Relaxed structures from a DFT study of Ni on Si's site at the Lomer edge dislocation in Si (Fd-3m)

They can include metastable forms and reference structures, such as a clean host or a free molecule. Learned potentials proposed many of the starting structures, and made any amorphous part.

The defect in the dipole's cell (NiSi559, charge -2, net moment 2 μB), relaxed in r2SCAN:
560
Lattice="19.118 -19.3038 -1.9265 19.1181 19.3038 1.9234 0 0 15.3992" pbc="T T T"
Si 29.314 -4.471 -0.176
Si 26.642 -0.584 -0.055
Si 31.986 -0.583 -0.054
Si 19.203 -17.249 -0.002
Si 21.218 -15.865 -0.002
Si 17.392 -15.843 0.001
Si 15.893 -11.688 -0.002
Si 19.631 -11.74 -0.002
Si 23.474 -11.727 -0.002
Si 12.126 -11.566 -0.002
Si 25.45 -10.357 -0.004
Si 14.048 -10.301 -0.001
Si 17.781 -10.324 -0.001
Si 21.552 -10.343 -0.003
Si 8.275 -6.477 0
Si 12.115 -6.476 -0.001
Si 15.824 -6.313 -0.001
Si 19.53 -6.194 -0.001
Si 23.403 -6.157 -0.003
Si 27.387 -5.988 -0.014
Si 31.24 -5.99 -0.013
Si 10.195 -5.241 -0.001
Si 6.493 -5.026 0
Si 13.897 -5.026 -0.001
Si 17.575 -4.817 -0.002
Si 21.392 -4.805 -0.004
Si 25.292 -4.73 -0.02
Si 33.335 -4.731 -0.019
Si 9.004 -1.244 -0.001
Si 11.386 -1.245 0
Si 5.415 -0.764 0
Si 14.973 -0.763 -0.001
Si 1.547 -0.707 0
Si 18.843 -0.707 -0.001
Si 22.715 -0.663 -0.005
Si 35.911 -0.663 -0.006
Si 18.848 -18.594 1.923
Si 17.583 -14.488 1.924
Si 21.399 -14.494 1.923
Si 19.533 -13.107 1.924
Si 23.398 -13.13 1.923
Si 15.823 -13.001 1.923
Si 10.195 -9.019 1.924
Si 14.049 -9.016 1.924
Si 17.783 -8.987 1.924
Si 21.555 -8.952 1.923
Si 25.457 -8.921 1.921
Si 29.313 -8.905 1.918
Si 8.264 -7.752 1.925
Si 12.126 -7.753 1.924
Si 15.892 -7.627 1.924
Si 19.626 -7.563 1.923
Si 23.47 -7.563 1.919
Si 27.375 -7.458 1.901
Si 10.195 -3.994 1.924
Si 6.585 -3.723 1.924
Si 13.805 -3.723 1.924
Si 17.388 -3.459 1.923
Si 21.216 -3.433 1.921
Si 25.169 -3.339 1.911
Si 33.458 -3.34 1.912
Si 29.313 -3.128 1.857
Si 8.507 -2.479 1.924
Si 11.883 -2.479 1.925
Si 4.989 -2.099 1.925
Si 15.4 -2.098 1.923
Si 19.197 -2.053 1.923
Si 23.059 -2.019 1.918
Si 35.567 -2.019 1.917
Si 27.065 -1.892 1.897
Si 31.561 -1.892 1.898
Si 7.942 1.899 1.925
Si 12.448 1.899 1.925
Si 3.943 2.024 1.925
Si 16.448 2.025 1.924
Si 20.305 2.056 1.923
Si 24.097 2.094 1.919
Si 34.53 2.094 1.918
Si 27.625 2.454 1.906
Si 31.001 2.453 1.907
Si 10.194 3.118 1.925
Si 6.047 3.348 1.924
Si 14.342 3.348 1.925
Si 18.29 3.44 1.924
Si 22.117 3.461 1.925
Si 25.705 3.707 1.92
Si 32.921 3.706 1.92
Si 29.313 3.971 1.916
Si 8.261 7.497 1.924
Si 12.129 7.496 1.924
Si 16.034 7.576 1.924
Si 19.878 7.564 1.924
Si 23.614 7.617 1.922
Si 27.381 7.738 1.922
Si 10.195 8.946 1.92
Si 14.058 8.946 1.923
Si 17.955 8.96 1.924
Si 21.726 8.981 1.923
Si 25.459 9.003 1.923
Si 29.313 9.004 1.922
Si 23.683 12.991 1.924
Si 16.106 13.146 1.924
Si 19.977 13.11 1.924
Si 18.115 14.499 1.922
Si 21.932 14.486 1.923
Si 19.2 -17.251 3.848
Si 21.216 -15.866 3.848
Si 17.388 -15.846 3.848
Si 15.892 -11.688 3.849
Si 19.632 -11.739 3.848
Si 23.473 -11.728 3.848
Si 12.125 -11.569 3.849
Si 25.45 -10.358 3.846
Si 14.047 -10.302 3.849
Si 17.781 -10.324 3.849
Si 21.552 -10.343 3.848
Si 8.274 -6.476 3.849
Si 12.115 -6.476 3.849
Si 15.826 -6.313 3.849
Si 19.532 -6.194 3.848
Si 23.401 -6.162 3.846
Si 27.357 -6.025 3.839
Si 31.269 -6.026 3.839
Si 10.195 -5.241 3.849
Si 6.492 -5.026 3.849
Si 13.898 -5.026 3.849
Si 17.577 -4.817 3.848
Si 21.395 -4.805 3.846
Si 25.291 -4.732 3.841
Si 33.334 -4.732 3.841
Si 29.313 -4.552 3.822
Si 9.004 -1.244 3.849
Si 11.386 -1.244 3.849
Si 5.412 -0.765 3.85
Si 14.976 -0.764 3.848
Si 1.541 -0.709 3.849
Si 18.848 -0.709 3.848
Si 22.723 -0.669 3.845
Si 35.902 -0.669 3.844
Si 26.667 -0.557 3.834
Si 31.96 -0.556 3.834
Si 7.548 0.547 3.849
Si 12.841 0.547 3.849
Si 3.606 0.669 3.85
Si 16.784 0.67 3.848
Si 20.659 0.711 3.847
Si 24.534 0.763 3.845
Si 34.093 0.763 3.844
Si 28.12 1.237 3.843
Si 30.505 1.236 3.844
Si 10.195 4.581 3.849
Si 6.173 4.747 3.849
Si 14.216 4.747 3.849
Si 18.11 4.81 3.849
Si 21.926 4.816 3.849
Si 25.611 5.012 3.844
Si 33.015 5.011 3.844
Si 29.313 5.221 3.841
Si 8.233 6.047 3.848
Si 12.156 6.047 3.848
Si 16.11 6.173 3.849
Si 19.976 6.197 3.85
Si 23.684 6.303 3.847
Si 27.395 6.461 3.846
Si 31.231 6.461 3.845
Si 21.725 10.318 3.849
Si 25.459 10.288 3.848
Si 14.051 10.382 3.848
Si 17.953 10.351 3.849
Si 16.037 11.739 3.846
Si 19.881 11.74 3.848
Si 23.616 11.677 3.848
Si 12.132 11.845 3.828
Si 22.119 15.844 3.848
Si 18.291 15.871 3.847
Si 20.31 17.251 3.847
Si 18.848 -18.594 5.774
Si 17.583 -14.488 5.772
Si 21.398 -14.495 5.772
Si 19.532 -13.107 5.772
Si 23.397 -13.132 5.772
Si 15.823 -13.002 5.774
Si 10.195 -9.019 5.774
Si 14.049 -9.016 5.773
Si 17.783 -8.987 5.773
Si 21.555 -8.952 5.773
Si 25.454 -8.924 5.772
Si 29.313 -8.912 5.772
Si 8.264 -7.752 5.774
Si 12.126 -7.752 5.774
Si 15.892 -7.627 5.773
Si 19.627 -7.563 5.773
Si 23.471 -7.562 5.773
Si 27.377 -7.465 5.772
Si 10.195 -3.994 5.774
Si 6.584 -3.723 5.774
Si 13.806 -3.723 5.774
Si 17.389 -3.46 5.773
Si 21.217 -3.435 5.773
Si 25.166 -3.342 5.772
Si 33.46 -3.342 5.773
Si 29.313 -3.115 5.772
Si 8.507 -2.479 5.774
Si 11.883 -2.479 5.774
Si 4.987 -2.099 5.775
Si 15.401 -2.098 5.773
Si 19.198 -2.053 5.773
Si 23.058 -2.019 5.773
Si 35.566 -2.019 5.772
Si 27.06 -1.892 5.772
Si 31.565 -1.892 5.772
Si 7.941 1.899 5.774
Si 12.448 1.899 5.774
Si 3.941 2.024 5.774
Si 16.449 2.024 5.774
Si 20.309 2.054 5.773
Si 24.106 2.092 5.773
Si 34.521 2.092 5.772
Si 27.626 2.467 5.772
Si 31 2.466 5.773
Si 10.194 3.118 5.774
Si 6.046 3.348 5.774
Si 14.343 3.347 5.774
Si 18.292 3.438 5.774
Si 22.12 3.458 5.773
Si 25.704 3.714 5.772
Si 32.921 3.713 5.772
Si 29.313 3.983 5.772
Si 8.26 7.496 5.773
Si 12.129 7.496 5.773
Si 16.034 7.576 5.775
Si 19.877 7.565 5.774
Si 23.615 7.616 5.773
Si 27.383 7.735 5.773
Si 10.194 8.945 5.769
Si 14.058 8.946 5.772
Si 17.955 8.96 5.774
Si 21.727 8.981 5.773
Si 25.461 9.002 5.773
Si 29.313 9.003 5.772
Si 23.682 12.992 5.773
Si 16.107 13.142 5.772
Si 19.975 13.11 5.773
Si 18.111 14.5 5.772
Si 21.929 14.486 5.773
Si 19.203 -17.249 7.699
Si 21.218 -15.866 7.697
Si 17.392 -15.843 7.696
Si 15.893 -11.688 7.699
Si 19.63 -11.741 7.697
Si 23.473 -11.728 7.696
Si 12.126 -11.567 7.699
Si 25.449 -10.358 7.699
Si 14.048 -10.301 7.698
Si 17.781 -10.324 7.698
Si 21.552 -10.344 7.697
Si 8.274 -6.476 7.699
Si 12.115 -6.476 7.698
Si 15.826 -6.313 7.698
Si 19.532 -6.194 7.698
Si 23.401 -6.162 7.699
Si 27.357 -6.025 7.706
Si 31.269 -6.026 7.706
Si 10.195 -5.241 7.699
Si 6.492 -5.026 7.699
Si 13.898 -5.026 7.698
Si 17.577 -4.817 7.698
Si 21.395 -4.805 7.699
Si 25.291 -4.732 7.703
Si 33.334 -4.732 7.704
Si 29.313 -4.553 7.722
Si 9.004 -1.244 7.698
Si 11.386 -1.244 7.699
Si 5.412 -0.765 7.699
Si 14.976 -0.764 7.698
Si 1.541 -0.709 7.7
Si 18.848 -0.709 7.699
Si 22.724 -0.669 7.7
Si 35.902 -0.668 7.699
Si 26.666 -0.557 7.71
Si 31.96 -0.556 7.71
Si 7.548 0.547 7.699
Si 12.841 0.547 7.699
Si 3.605 0.669 7.699
Si 16.784 0.67 7.698
Si 20.659 0.711 7.699
Si 24.534 0.763 7.701
Si 34.093 0.763 7.7
Si 28.12 1.237 7.7
Si 30.505 1.236 7.701
Si 10.195 4.581 7.699
Si 6.173 4.747 7.699
Si 14.216 4.747 7.699
Si 18.11 4.81 7.698
Si 21.926 4.815 7.697
Si 25.611 5.011 7.701
Si 33.015 5.011 7.7
Si 29.313 5.221 7.703
Si 8.234 6.047 7.699
Si 12.155 6.047 7.699
Si 16.11 6.172 7.699
Si 19.976 6.196 7.697
Si 23.685 6.303 7.698
Si 27.395 6.46 7.699
Si 31.231 6.46 7.698
Si 21.724 10.318 7.698
Si 25.458 10.288 7.697
Si 14.053 10.38 7.699
Si 17.953 10.351 7.699
Si 16.037 11.741 7.699
Si 19.88 11.741 7.698
Si 23.615 11.677 7.697
Si 12.13 11.838 7.699
Si 22.118 15.844 7.698
Si 18.29 15.869 7.699
Si 20.308 17.251 7.698
Si 18.853 -18.593 9.623
Si 17.583 -14.489 9.623
Si 21.399 -14.494 9.622
Si 19.532 -13.108 9.623
Si 23.398 -13.13 9.622
Si 15.823 -13.002 9.624
Si 10.195 -9.019 9.624
Si 14.05 -9.016 9.623
Si 17.783 -8.987 9.623
Si 21.554 -8.952 9.622
Si 25.457 -8.922 9.623
Si 29.313 -8.905 9.627
Si 8.264 -7.752 9.624
Si 12.126 -7.752 9.623
Si 15.892 -7.627 9.623
Si 19.626 -7.563 9.623
Si 23.47 -7.564 9.625
Si 27.375 -7.458 9.643
Si 10.195 -3.994 9.624
Si 6.585 -3.723 9.624
Si 13.805 -3.723 9.623
Si 17.388 -3.459 9.623
Si 21.216 -3.433 9.624
Si 25.169 -3.339 9.633
Si 33.458 -3.34 9.633
Si 8.507 -2.479 9.623
Si 11.883 -2.479 9.624
Si 4.989 -2.099 9.624
Si 15.4 -2.098 9.623
Si 19.197 -2.053 9.624
Si 23.058 -2.02 9.627
Si 35.567 -2.019 9.626
Si 27.065 -1.892 9.646
Si 31.561 -1.892 9.647
Si 7.942 1.899 9.623
Si 12.448 1.899 9.623
Si 3.942 2.024 9.624
Si 16.448 2.025 9.623
Si 20.305 2.055 9.623
Si 24.097 2.094 9.627
Si 34.53 2.094 9.626
Si 27.625 2.454 9.638
Si 31.001 2.453 9.639
Si 10.194 3.118 9.624
Si 6.047 3.348 9.623
Si 14.342 3.348 9.624
Si 18.29 3.439 9.623
Si 22.117 3.46 9.621
Si 25.705 3.707 9.625
Si 32.921 3.706 9.625
Si 29.313 3.971 9.629
Si 8.26 7.496 9.624
Si 12.129 7.496 9.624
Si 16.034 7.575 9.623
Si 19.878 7.563 9.623
Si 23.614 7.617 9.623
Si 27.382 7.737 9.623
Si 10.194 8.945 9.628
Si 14.057 8.945 9.626
Si 17.956 8.959 9.624
Si 21.726 8.981 9.623
Si 25.459 9.003 9.622
Si 29.313 9.004 9.622
Si 23.682 12.992 9.622
Si 16.107 13.142 9.626
Si 19.975 13.109 9.624
Si 18.111 14.499 9.625
Si 21.929 14.486 9.623
Si 29.314 -3.128 9.688
Si 19.204 -17.248 11.548
Si 21.219 -15.865 11.547
Si 17.391 -15.845 11.548
Si 15.893 -11.688 11.548
Si 19.631 -11.74 11.548
Si 23.474 -11.727 11.547
Si 12.126 -11.567 11.548
Si 25.45 -10.357 11.549
Si 14.049 -10.301 11.548
Si 17.781 -10.324 11.548
Si 21.552 -10.343 11.548
Si 8.275 -6.476 11.549
Si 12.115 -6.476 11.548
Si 15.825 -6.313 11.548
Si 19.53 -6.194 11.547
Si 23.402 -6.157 11.547
Si 10.195 -5.241 11.548
Si 6.493 -5.026 11.549
Si 13.897 -5.026 11.548
Si 17.575 -4.817 11.548
Si 21.392 -4.805 11.549
Si 9.004 -1.244 11.548
Si 11.386 -1.245 11.549
Si 5.415 -0.764 11.549
Si 14.973 -0.763 11.548
Si 1.547 -0.707 11.549
Si 18.843 -0.707 11.548
Si 35.911 -0.663 11.55
Si 7.549 0.548 11.549
Si 12.84 0.548 11.548
Si 3.609 0.67 11.549
Si 16.78 0.671 11.548
Si 20.654 0.711 11.547
Si 24.533 0.761 11.546
Si 34.094 0.762 11.545
Si 10.195 4.581 11.549
Si 6.174 4.747 11.549
Si 14.216 4.747 11.549
Si 18.109 4.81 11.548
Si 21.926 4.815 11.548
Si 25.61 5.01 11.549
Si 33.015 5.01 11.549
Si 29.313 5.224 11.549
Si 8.233 6.047 11.55
Si 12.156 6.046 11.55
Si 16.109 6.173 11.549
Si 19.976 6.196 11.548
Si 23.684 6.302 11.548
Si 27.393 6.461 11.548
Si 31.233 6.461 11.547
Si 21.725 10.318 11.547
Si 25.458 10.288 11.547
Si 17.953 10.35 11.548
Si 19.881 11.74 11.548
Si 23.616 11.677 11.547
Si 22.119 15.844 11.548
Si 20.31 17.251 11.549
Si 27.386 -5.989 11.559
Si 31.24 -5.99 11.558
Si 25.291 -4.73 11.564
Si 33.335 -4.731 11.565
Si 22.715 -0.663 11.551
Si 26.641 -0.583 11.598
Si 31.986 -0.584 11.599
Si 28.117 1.201 11.555
Si 30.509 1.2 11.556
Si 14.051 10.382 11.55
Si 16.037 11.739 11.552
Si 12.132 11.845 11.57
Si 18.291 15.871 11.55
Si 29.313 -4.471 11.72
Si 18.854 -18.593 13.473
Si 17.583 -14.489 13.472
Si 21.399 -14.494 13.472
Si 19.532 -13.108 13.473
Si 23.398 -13.13 13.472
Si 15.823 -13.002 13.473
Si 10.195 -9.019 13.473
Si 14.049 -9.016 13.473
Si 17.783 -8.986 13.473
Si 21.555 -8.951 13.472
Si 25.458 -8.919 13.472
Si 29.313 -8.9 13.472
Si 8.264 -7.752 13.474
Si 12.126 -7.752 13.473
Si 15.892 -7.627 13.473
Si 19.626 -7.563 13.472
Si 23.471 -7.562 13.472
Si 27.373 -7.454 13.472
Si 10.195 -3.995 13.474
Si 6.589 -3.724 13.474
Si 13.802 -3.724 13.473
Si 17.378 -3.46 13.473
Si 21.193 -3.432 13.472
Si 25.131 -3.306 13.471
Si 33.498 -3.308 13.473
Ni 29.315 -2.964 13.472
Si 8.509 -2.479 13.473
Si 11.882 -2.479 13.474
Si 4.995 -2.099 13.474
Si 15.394 -2.098 13.473
Si 19.183 -2.053 13.473
Si 23.03 -2.024 13.472
Si 27.093 -1.993 13.47
Si 31.535 -1.995 13.473
Si 35.597 -2.025 13.472
Si 7.942 1.899 13.474
Si 12.447 1.899 13.474
Si 3.943 2.025 13.474
Si 16.447 2.025 13.473
Si 20.305 2.056 13.473
Si 24.098 2.091 13.472
Si 34.529 2.091 13.471
Si 27.63 2.456 13.472
Si 30.997 2.455 13.472
Si 10.194 3.118 13.474
Si 6.047 3.348 13.474
Si 14.342 3.347 13.474
Si 18.289 3.439 13.473
Si 22.118 3.458 13.473
Si 25.706 3.704 13.472
Si 32.919 3.703 13.472
Si 29.313 3.976 13.472
Si 8.261 7.497 13.474
Si 12.129 7.496 13.474
Si 16.034 7.576 13.473
Si 19.877 7.564 13.473
Si 23.614 7.617 13.472
Si 27.382 7.737 13.472
Si 10.195 8.945 13.478
Si 14.058 8.946 13.475
Si 17.955 8.96 13.474
Si 21.726 8.981 13.473
Si 25.459 9.003 13.472
Si 29.313 9.003 13.472
Si 23.683 12.991 13.472
Si 16.106 13.146 13.474
Si 19.977 13.11 13.473
Si 18.115 14.499 13.475
Si 21.932 14.486 13.473
Si 7.549 0.548 15.399
Si 12.84 0.548 15.399
Si 3.609 0.67 15.4
Si 16.781 0.671 15.398
Si 20.654 0.711 15.398
Si 24.533 0.761 15.398
Si 34.094 0.762 15.398
Si 28.117 1.201 15.388
Si 30.509 1.2 15.389
Si 10.195 4.581 15.399
Si 6.174 4.747 15.398
Si 14.216 4.747 15.399
Si 18.109 4.811 15.398
Si 21.926 4.815 15.398
Si 25.61 5.01 15.395
Si 33.015 5.01 15.395
Si 29.313 5.224 15.395
Si 8.233 6.047 15.399
Si 12.156 6.046 15.399
Si 16.109 6.173 15.399
Si 19.976 6.196 15.398
Si 23.684 6.302 15.397
Si 27.393 6.461 15.397
Si 31.233 6.461 15.396
Si 21.724 10.319 15.397
Si 25.458 10.289 15.397
Si 14.05 10.384 15.399
Si 17.952 10.352 15.399
Si 16.037 11.741 15.399
Si 19.88 11.741 15.398
Si 23.616 11.678 15.397
Si 12.135 11.849 15.399
Si 22.13 15.844 15.398
Si 18.315 15.872 15.398
Si 20.325 17.251 15.398
